Relaxed surfaces of GeCu3 (P63/mmc)

Miller indices refer to the conventional cell with roughly a = 5.2 Å, c = 4.2 Å. A slab's termination, or an adsorbate's site, needn't be the most stable one. Unless it was free, the lattice is the bulk crystal's, which may come from another functional.

A (10-10) slab with H added as an adsorbate (Cu24Ge8H), relaxed in r2SCAN with the first 16 atoms held:
33
Lattice="4.1908 5.2237 0 -4.1908 5.2237 0 0 0 21.6797" pbc="T T F"
Ge -1.048 5.224 5.791
Ge 3.143 5.224 5.791
Cu -1.048 2.612 6.028
Cu -1.048 7.836 6.028
Cu -3.143 3.929 6.509
Cu 1.048 3.929 6.509
Cu -3.143 6.518 6.509
Cu 1.048 6.518 6.509
Cu -1.048 3.943 8.119
Cu 3.143 3.943 8.119
Cu -1.048 6.504 8.119
Cu 3.143 6.504 8.119
Cu 1.048 2.612 8.706
Cu 1.048 7.836 8.706
Ge -3.143 5.224 8.809
Ge 1.048 5.224 8.809
Ge -1.039 2.605 10.416
Cu 3.149 5.224 10.449
Ge -1.039 7.842 10.416
Cu -1.04 5.224 10.501
Cu 1.051 1.319 11.046
Cu 1.058 3.899 11.042
Cu 1.058 6.549 11.042
Cu 1.051 9.128 11.046
Cu -1.062 1.332 12.71
Cu -1.089 3.913 12.715
Cu -1.089 6.534 12.715
Cu -1.062 9.115 12.71
Cu 1.009 5.224 13.137
Cu -3.193 5.224 13.188
Ge 1.031 2.643 13.333
Ge 1.031 7.805 13.333
H 3.491 5.224 13.704

A (10-10) slab with H added as an adsorbate (Cu24Ge8H), relaxed in r2SCAN with the first 16 atoms held:
33
Lattice="4.1908 5.2237 0 -4.1908 5.2237 0 0 0 21.6797" pbc="T T F"
Ge -1.048 5.224 5.791
Ge 3.143 5.224 5.791
Cu -1.048 2.612 6.028
Cu -1.048 7.836 6.028
Cu -3.143 3.929 6.509
Cu 1.048 3.929 6.509
Cu -3.143 6.518 6.509
Cu 1.048 6.518 6.509
Cu -1.048 3.943 8.119
Cu 3.143 3.943 8.119
Cu -1.048 6.504 8.119
Cu 3.143 6.504 8.119
Cu 1.048 2.612 8.706
Cu 1.048 7.836 8.706
Ge -3.143 5.224 8.809
Ge 1.048 5.224 8.809
Ge -1.048 2.618 10.426
Cu 3.143 5.223 10.435
Ge -1.048 7.828 10.427
Cu -1.048 5.223 10.526
Cu 1.043 1.316 11.041
Cu 1.053 3.905 11.04
Cu 1.053 6.54 11.041
Cu 1.043 9.128 11.04
Cu -1.048 1.337 12.682
Cu -1.048 3.918 12.748
Cu -1.048 6.526 12.749
Cu -1.048 9.107 12.682
Cu -3.174 5.222 13.171
Cu 1.079 5.222 13.171
Ge 1.047 2.61 13.323
Ge 1.048 7.834 13.323
H 3.143 5.223 13.694

A (10-10) slab with H added as an adsorbate (Cu24Ge8H), relaxed in r2SCAN with the first 16 atoms held:
33
Lattice="4.1908 5.2237 0 -4.1908 5.2237 0 0 0 21.6797" pbc="T T F"
Ge -1.048 5.224 5.791
Ge 3.143 5.224 5.791
Cu -1.048 2.612 6.028
Cu -1.048 7.836 6.028
Cu -3.143 3.929 6.509
Cu 1.048 3.929 6.509
Cu -3.143 6.518 6.509
Cu 1.048 6.518 6.509
Cu -1.048 3.943 8.119
Cu 3.143 3.943 8.119
Cu -1.048 6.504 8.119
Cu 3.143 6.504 8.119
Cu 1.048 2.612 8.706
Cu 1.048 7.836 8.706
Ge -3.143 5.224 8.809
Ge 1.048 5.224 8.809
Ge -1.042 2.612 10.351
Ge -1.053 7.836 10.351
Cu -1.048 5.224 10.502
Cu 3.143 5.224 10.502
Cu 1.048 6.563 11.034
Cu 1.048 9.108 11.034
Cu 1.048 1.33 11.068
Cu 1.048 3.894 11.068
Cu -1.028 1.331 12.687
Cu -1.028 3.892 12.687
Cu -1.067 6.555 12.687
Cu -1.067 9.116 12.687
Cu -3.143 5.209 13.117
Cu 1.048 5.238 13.117
Ge 1.048 7.836 13.32
Ge 1.048 2.612 13.531
H 1.048 2.612 15.077

A (10-10) slab with CH3 added as an adsorbate (CCu24Ge8H3), relaxed in r2SCAN with the first 16 atoms held:
36
Lattice="4.1908 5.2237 0 -4.1908 5.2237 0 0 0 21.6797" pbc="T T F"
Ge -1.048 5.224 5.791
Ge 3.143 5.224 5.791
Cu -1.048 2.612 6.028
Cu -1.048 7.836 6.028
Cu -3.143 3.929 6.509
Cu 1.048 3.929 6.509
Cu -3.143 6.518 6.509
Cu 1.048 6.518 6.509
Cu -1.048 3.943 8.119
Cu 3.143 3.943 8.119
Cu -1.048 6.504 8.119
Cu 3.143 6.504 8.119
Cu 1.048 2.612 8.706
Cu 1.048 7.836 8.706
Ge -3.143 5.224 8.809
Ge 1.048 5.224 8.809
Ge -1.038 2.612 10.355
Ge -1.057 7.836 10.356
Cu -1.047 5.224 10.505
Cu 3.143 5.224 10.505
Cu 1.048 6.565 11.022
Cu 1.048 9.106 11.022
Cu 1.048 1.332 11.071
Cu 1.048 3.891 11.071
Cu -1.02 1.333 12.689
Cu -1.02 3.891 12.689
Cu 3.121 3.893 12.69
Cu -1.07 6.554 12.69
Cu -3.139 5.199 13.104
Cu 1.052 5.248 13.104
Ge 1.051 7.836 13.315
Ge 1.053 2.612 13.571
C 1.05 2.612 15.569
H 0.535 1.722 15.926
H 2.08 2.612 15.922
H 0.535 3.502 15.926

A (10-10) slab with CH3 added as an adsorbate (CCu24Ge8H3), relaxed in r2SCAN with the first 16 atoms held:
36
Lattice="4.1908 5.2237 0 -4.1908 5.2237 0 0 0 21.6797" pbc="T T F"
Ge -1.048 5.224 5.791
Ge 3.143 5.224 5.791
Cu -1.048 2.612 6.028
Cu -1.048 7.836 6.028
Cu -3.143 3.929 6.509
Cu 1.048 3.929 6.509
Cu -3.143 6.518 6.509
Cu 1.048 6.518 6.509
Cu -1.048 3.943 8.119
Cu 3.143 3.943 8.119
Cu -1.048 6.504 8.119
Cu 3.143 6.504 8.119
Cu 1.048 2.612 8.706
Cu 1.048 7.836 8.706
Ge -3.143 5.224 8.809
Ge 1.048 5.224 8.809
Ge -1.039 2.592 10.423
Cu -1.049 5.224 10.446
Ge -1.039 7.856 10.423
Cu 3.15 5.224 10.589
Cu -3.112 3.885 10.98
Cu -3.112 6.563 10.98
Cu 1.012 3.924 11.063
Cu 1.012 6.523 11.063
Cu -1.158 3.963 12.748
Cu -1.158 6.484 12.748
Cu 2.956 3.87 12.772
Cu 2.956 6.578 12.772
Cu -3.374 5.224 13.02
Cu 0.896 5.224 13.232
Ge 0.903 2.528 13.256
Ge 0.903 7.919 13.256
C -0.673 5.224 14.666
H -1.203 4.342 15.029
H -1.203 6.105 15.029
H 0.308 5.224 15.182
